Relaxed surfaces of Ag2SiS3 (P21/c)

Miller indices refer to the conventional cell with roughly a = 6.5 Å, b = 6.6 Å, c = 13.0 Å, beta = 118.0°. A slab's termination, or an adsorbate's site, needn't be the most stable one. Unless it was free, the lattice is the bulk crystal's, which may come from another functional.

A (001) slab (8 Ag, 12 S and 4 Si atoms), relaxed in PBEsol:
24
Lattice="6.4987 0 0 0 6.5406 0 0 0 25.8865" pbc="T T F"
Ag 0.152 6.393 8.059
S 1.888 1.438 8.176
S 4.776 4.918 8.238
Ag 4.036 0.615 9.041
S 1.378 4.403 9.834
Si 1.229 2.233 10.01
Si 5.695 4.316 10.038
S 5.569 2.153 10.302
Ag 2.717 5.755 11.398
S 2.209 1.606 11.782
S 5.096 5.225 11.841
Ag 0.316 0.187 12.895
Ag 3.599 3.457 12.991
S 5.318 1.955 14.045
S 1.706 4.876 14.105
Ag 1.198 2.484 14.489
S 4.845 5.423 15.584
Si 4.719 1.046 15.849
Si 2.686 5.504 15.877
S 2.537 1.133 16.053
Ag 6.377 3.885 16.845
S 5.637 1.648 17.648
S 2.027 4.708 17.711
Ag 3.763 3.123 17.828
